Relaxed surfaces of Zr3Te (Amm2)

Miller indices refer to the conventional cell with roughly a = 3.7 Å, b = 3.7 Å, c = 14.2 Å. A slab's termination, or an adsorbate's site, needn't be the most stable one. Unless it was free, the lattice is the bulk crystal's, which may come from another functional.

A (001) slab (4 Te and 12 Zr atoms), relaxed in r2SCAN with the first 6 atoms held:
16
Lattice="5.1904 0 0 0.0276 5.1903 0 0 0 29.5301" pbc="T T F"
Zr 5.188 0.002 13.411
Zr 2.607 2.598 13.411
Te 2.593 0.003 14.765
Te 5.202 2.598 14.765
Zr 3.9 1.297 17.099
Zr 1.318 3.893 17.099
Te 2.593 0.002 8.517
Zr 5.188 0.002 9.912
Zr 2.607 2.597 9.912
Zr 2.592 0.003 11.64
Zr 5.202 2.597 11.633
Zr 1.307 1.295 18.885
Zr 3.912 3.894 18.896
Zr 3.901 1.299 20.623
Zr 1.317 3.892 20.623
Te 3.913 3.894 22.045

A (001) slab (4 Te and 12 Zr atoms), relaxed in r2SCAN with the first 8 atoms held:
16
Lattice="5.1904 0 0 0.0276 5.1903 0 0 0 27.1965" pbc="T T F"
Zr 5.189 0.001 11.077
Zr 2.608 2.596 11.077
Te 2.594 0.001 12.431
Te 5.203 2.597 12.431
Zr 3.901 1.296 14.765
Zr 1.319 3.892 14.765
Zr 1.304 1.298 16.557
Zr 3.913 3.893 16.557
Zr 5.189 0.001 7.689
Zr 2.608 2.597 7.689
Zr 2.594 0.001 9.299
Zr 5.203 2.597 9.299
Zr 3.9 1.298 18.353
Zr 1.318 3.893 18.353
Te 1.304 1.298 19.686
Te 3.913 3.893 19.686
